Relaxed structures: I41md NbAs(103) on Fm-3m Mg2Ge(111)

5 cells of NbAs(103) on 8 of Mg2Ge(111), with [35-1] along [2-31]; the film is strained by +3.9% and −0.7% in the plane and −1.3% along its normal. The learned potential PET-MAD placed the film on the substrate, for up to three pairs of terminations. DFT then relaxed up to 6 Å on each side of the interface, with the rest of the substrate held and the rest of the film rigid, and the same atoms of each slab alone.

The interface (50 As, 56 Ge, 112 Mg and 50 Nb atoms), relaxed in r2SCAN+rVV10:
268
Lattice="-2.2424 11.6519 0 -11.2121 -3.884 0 0 0 50.4" pbc="T T F"
Mg -11.213 -1.293 6.886
Mg -6.728 -1.294 6.886
Mg -8.97 2.59 6.886
Mg -4.485 2.59 6.886
Mg -11.213 6.474 6.886
Mg -6.728 6.474 6.886
Mg -2.243 6.474 6.886
Mg -4.485 10.358 6.886
Ge -8.971 0 7.589
Ge -4.486 0 7.589
Ge -0.002 0 7.589
Ge -11.214 3.883 7.589
Ge -6.729 3.883 7.589
Ge -2.244 3.884 7.589
Ge -8.971 7.768 7.589
Ge -4.486 7.768 7.589
Mg -8.969 -2.589 8.587
Mg -11.211 1.295 8.587
Mg -6.726 1.295 8.587
Mg -2.242 1.295 8.587
Mg -8.969 5.179 8.587
Mg -4.484 5.179 8.587
Mg -6.726 9.063 8.587
Mg -2.242 9.063 8.587
Mg -8.968 0 10.386
Mg -4.484 0 10.386
Mg 0.001 0 10.386
Mg -11.211 3.884 10.386
Mg -6.726 3.884 10.386
Mg -2.241 3.884 10.386
Mg -8.968 7.768 10.386
Mg -4.484 7.768 10.386
Ge -8.97 -2.589 11.327
Ge -11.212 1.295 11.327
Ge -6.727 1.295 11.327
Ge -2.242 1.295 11.327
Ge -8.97 5.179 11.327
Ge -4.485 5.179 11.327
Ge -6.727 9.063 11.327
Ge -2.242 9.063 11.327
Mg -11.212 -1.295 12.226
Mg -6.727 -1.295 12.226
Mg -8.97 2.589 12.226
Mg -4.485 2.589 12.226
Mg -11.212 6.473 12.226
Mg -6.727 6.473 12.226
Mg -2.242 6.473 12.226
Mg -4.485 10.357 12.226
Mg -8.97 -2.589 14.057
Mg -11.212 1.295 14.057
Mg -6.727 1.295 14.057
Mg -2.242 1.295 14.057
Mg -8.97 5.179 14.057
Mg -4.485 5.179 14.057
Mg -6.727 9.063 14.057
Mg -2.242 9.063 14.057
Ge -11.212 -1.295 14.973
Ge -6.727 -1.295 14.973
Ge -8.97 2.589 14.973
Ge -4.485 2.589 14.973
Ge -11.212 6.473 14.973
Ge -6.727 6.473 14.973
Ge -2.242 6.473 14.973
Ge -4.485 10.357 14.973
Mg -8.97 0 15.888
Mg -4.485 0 15.888
Mg 0 0 15.888
Mg -11.212 3.884 15.888
Mg -6.727 3.884 15.888
Mg -2.242 3.884 15.888
Mg -8.97 7.768 15.888
Mg -4.485 7.768 15.888
Mg -11.212 -1.295 17.719
Mg -6.727 -1.295 17.719
Mg -8.97 2.589 17.719
Mg -4.485 2.589 17.719
Mg -11.212 6.473 17.719
Mg -6.727 6.473 17.719
Mg -2.242 6.473 17.719
Mg -4.485 10.357 17.719
Ge -8.97 0 18.634
Ge -4.485 0 18.634
Ge 0 0 18.634
Ge -11.212 3.884 18.634
Ge -6.727 3.884 18.634
Ge -2.242 3.884 18.634
Ge -8.97 7.768 18.634
Ge -4.485 7.768 18.634
Mg -8.97 -2.589 19.55
Mg -11.212 1.295 19.55
Mg -6.727 1.295 19.55
Mg -2.242 1.295 19.55
Mg -8.97 5.179 19.55
Mg -4.485 5.179 19.55
Mg -6.727 9.063 19.55
Mg -2.242 9.063 19.55
Mg -8.97 0 21.381
Mg -4.485 0 21.381
Mg 0 0 21.381
Mg -11.212 3.884 21.381
Mg -6.727 3.884 21.381
Mg -2.242 3.884 21.381
Mg -8.97 7.768 21.381
Mg -4.485 7.768 21.381
Ge -8.97 -2.589 22.296
Ge -11.212 1.295 22.296
Ge -6.727 1.295 22.296
Ge -2.242 1.295 22.296
Ge -8.97 5.179 22.296
Ge -4.485 5.179 22.296
Ge -6.727 9.063 22.296
Ge -2.242 9.063 22.296
Mg -11.212 -1.295 23.212
Mg -6.727 -1.295 23.212
Mg -8.97 2.589 23.212
Mg -4.485 2.589 23.212
Mg -11.212 6.473 23.212
Mg -6.727 6.473 23.212
Mg -2.242 6.473 23.212
Mg -4.485 10.357 23.212
Mg -8.97 -2.589 25.043
Mg -11.212 1.295 25.043
Mg -6.727 1.295 25.043
Mg -2.242 1.295 25.043
Mg -8.97 5.179 25.043
Mg -4.485 5.179 25.043
Mg -6.727 9.063 25.043
Mg -2.242 9.063 25.043
Ge -6.749 -1.282 25.879
Ge -4.508 2.589 25.916
Ge -11.224 6.493 25.914
Ge -11.198 -1.303 25.973
Ge -8.955 2.581 25.975
Ge -2.269 6.489 25.973
Ge -6.692 6.452 26.056
Ge -4.45 10.338 26.054
Mg -4.468 -0.038 26.82
Mg -11.194 3.899 26.818
Mg -2.247 3.862 26.813
Mg -8.931 7.771 26.817
Mg -4.499 7.778 26.759
Mg -8.992 0.012 26.895
Mg -0.014 0.018 26.976
Mg -6.749 3.884 26.98
Mg -6.791 -1.261 28.54
Mg -4.568 2.512 28.624
Mg -11.193 6.583 28.619
Mg -2.252 6.482 28.746
Mg -11.119 -1.295 28.797
Mg -8.925 2.505 28.804
Mg -6.606 6.484 29.108
Mg -4.429 10.245 29.118
Ge -4.475 -0.021 29.45
Ge -11.222 3.884 29.442
Ge -2.243 3.89 29.434
Ge -8.951 7.769 29.445
Ge -8.924 -0.032 29.802
Ge -11.092 -3.796 29.853
Ge -6.741 3.732 29.861
Mg -2.354 1.429 30.446
Mg -9.141 5.215 30.433
Mg -11.293 1.336 30.562
Mg -7.341 9.414 30.654
Mg -4.375 4.672 30.791
Mg -12.941 5.361 30.82
Ge -4.322 7.67 30.755
Mg -8.614 -2.61 30.873
Mg -6.541 0.984 30.867
As -11.391 -0.786 32.422
As -9.516 2.453 32.426
As -1.947 -0.087 32.511
As -7.648 5.575 32.517
As -5.946 8.585 32.563
As -6.629 -1.376 32.896
Nb -8.924 -0.05 32.861
As -4.788 1.737 32.939
As -10.649 7.125 32.937
Nb -10.718 -3.232 32.97
Nb -7.065 3.094 32.978
As -12.376 4.01 33.021
As -2.957 4.788 33.02
Nb -5.227 6.189 33.164
Nb -3.51 9.164 33.162
Nb -4.151 -0.73 33.715
Nb -11.688 1.545 33.693
Nb -2.315 2.287 33.706
Nb -9.889 4.709 33.707
Nb -8.195 7.806 33.714
As -9.408 -1.843 34.829
As -7.614 1.263 34.831
As -5.795 4.348 34.925
As -2.2 10.577 34.923
As -3.982 7.452 35.018
Nb -6.921 -1.208 35.526
Nb -5.126 1.883 35.549
Nb -10.944 7.344 35.548
As -2.856 0.573 35.583
As -10.451 2.913 35.565
As -1.042 3.673 35.565
Nb -12.713 4.226 35.584
Nb -3.31 4.975 35.584
As -8.674 6.033 35.584
As -6.895 9.134 35.571
Nb -9.75 0.426 36.182
Nb -0.335 1.207 36.193
Nb -7.961 3.534 36.193
Nb -6.178 6.647 36.212
Nb -4.382 9.758 36.212
As -5.628 0.116 37.477
As -3.834 3.223 37.477
As -11.458 5.554 37.477
As -2.04 6.33 37.477
As -9.664 8.661 37.477
As -10.293 -1.331 38.102
Nb -3.144 0.754 38.14
As -8.499 1.776 38.102
Nb -10.768 3.084 38.14
Nb -1.35 3.861 38.14
As -6.705 4.883 38.102
Nb -8.974 6.192 38.14
As -4.911 7.99 38.102
Nb -7.18 9.299 38.14
As -3.117 11.098 38.102
Nb -7.793 -0.704 38.75
Nb -5.999 2.403 38.75
Nb -4.205 5.51 38.75
Nb -11.829 7.84 38.75
Nb -2.411 8.617 38.75
As -3.695 -1 40.043
As -11.32 1.33 40.043
As -1.901 2.107 40.043
As -9.526 4.437 40.043
As -7.732 7.544 40.043
As -8.3 -2.486 40.61
As -6.506 0.621 40.61
As -4.712 3.728 40.61
As -12.337 6.058 40.61
As -2.918 6.835 40.61
Nb -10.618 -1.146 40.724
Nb -1.2 -0.369 40.724
Nb -8.824 1.961 40.724
Nb -7.03 5.069 40.724
Nb -5.236 8.176 40.724
Nb -5.8 -1.855 41.442
Nb -4.006 1.252 41.442
Nb -11.63 3.582 41.442
Nb -2.212 4.359 41.442
Nb -9.836 6.689 41.442
As -11.001 -2.996 42.666
As -9.207 0.111 42.666
As -7.413 3.219 42.666
As -5.62 6.326 42.666
As -3.826 9.433 42.666
Nb -8.599 -2.312 43.052
Nb -6.805 0.795 43.052
Nb -5.011 3.902 43.052
Nb -12.635 6.232 43.052
Nb -3.217 7.009 43.052
Nb -11.591 -0.584 43.315
Nb -2.172 0.193 43.315
Nb -9.797 2.523 43.315
Nb -8.003 5.631 43.315
Nb -6.209 8.738 43.315
As -4.692 -0.423 43.582
As -12.316 1.907 43.582
As -2.898 2.684 43.582
As -10.523 5.014 43.582
As -8.729 8.121 43.582

The strained slab of I41md NbAs(103) alone (50 As and 50 Nb atoms), relaxed in r2SCAN+rVV10:
100
Lattice="-2.2424 11.6519 0 -11.2121 -3.884 0 0 0 25.6" pbc="T T F"
As -11.241 -0.79 7.186
As -1.823 -0.013 7.186
As -9.447 2.317 7.186
As -7.653 5.424 7.186
As -5.859 8.531 7.186
As -6.625 -1.384 7.74
As -4.831 1.724 7.74
As -12.455 4.054 7.74
As -3.037 4.831 7.74
As -10.661 7.161 7.74
Nb -10.688 -3.181 7.997
Nb -8.893 -0.074 7.997
Nb -7.099 3.034 7.997
Nb -5.306 6.141 7.997
Nb -3.512 9.248 7.997
Nb -4.106 -0.766 8.413
Nb -11.73 1.564 8.414
Nb -2.312 2.341 8.413
Nb -9.936 4.671 8.413
Nb -8.142 7.778 8.413
As -9.36 -1.876 9.796
As -7.566 1.231 9.796
As -5.772 4.338 9.796
As -3.978 7.446 9.796
As -2.184 10.553 9.796
As -2.829 0.568 10.325
As -10.454 2.898 10.325
As -1.035 3.675 10.325
As -8.66 6.006 10.325
As -6.866 9.113 10.325
Nb -6.876 -1.239 10.369
Nb -5.082 1.868 10.369
Nb -12.706 4.199 10.369
Nb -3.288 4.975 10.369
Nb -10.912 7.306 10.369
Nb -9.754 0.423 11
Nb -0.336 1.2 11
Nb -7.96 3.531 11
Nb -6.167 6.638 11
Nb -4.373 9.745 11
As -5.613 0.102 12.27
As -3.819 3.21 12.27
As -11.443 5.54 12.27
As -2.025 6.317 12.27
As -9.649 8.647 12.27
As -10.278 -1.345 12.895
Nb -3.129 0.74 12.933
As -8.484 1.762 12.895
Nb -10.754 3.071 12.933
Nb -1.335 3.847 12.933
As -6.691 4.87 12.895
Nb -8.96 6.178 12.933
As -4.897 7.977 12.895
Nb -7.166 9.285 12.933
As -3.103 11.084 12.895
Nb -7.778 -0.718 13.543
Nb -5.984 2.389 13.543
Nb -4.19 5.496 13.543
Nb -11.815 7.827 13.543
Nb -2.396 8.604 13.543
As -3.68 -1.014 14.836
As -11.305 1.316 14.836
As -1.887 2.093 14.836
As -9.511 4.423 14.836
As -7.717 7.531 14.836
As -8.285 -2.5 15.403
As -6.492 0.607 15.403
As -4.698 3.714 15.403
As -12.322 6.045 15.403
As -2.904 6.822 15.403
Nb -10.603 -1.16 15.517
Nb -1.185 -0.383 15.517
Nb -8.809 1.948 15.517
Nb -7.015 5.055 15.517
Nb -5.221 8.162 15.517
Nb -5.785 -1.869 16.235
Nb -3.991 1.238 16.235
Nb -11.615 3.569 16.235
Nb -2.197 4.345 16.235
Nb -9.822 6.676 16.235
As -10.986 -3.01 17.458
As -9.193 0.098 17.458
As -7.399 3.205 17.458
As -5.605 6.312 17.458
As -3.811 9.419 17.458
Nb -8.584 -2.326 17.845
Nb -6.79 0.781 17.845
Nb -4.996 3.888 17.845
Nb -12.62 6.218 17.845
Nb -3.202 6.995 17.845
Nb -11.576 -0.597 18.108
Nb -2.158 0.179 18.108
Nb -9.782 2.51 18.108
Nb -7.988 5.617 18.108
Nb -6.194 8.724 18.108
As -4.677 -0.437 18.375
As -12.302 1.893 18.375
As -2.884 2.67 18.375
As -10.508 5.001 18.375
As -8.714 8.108 18.375
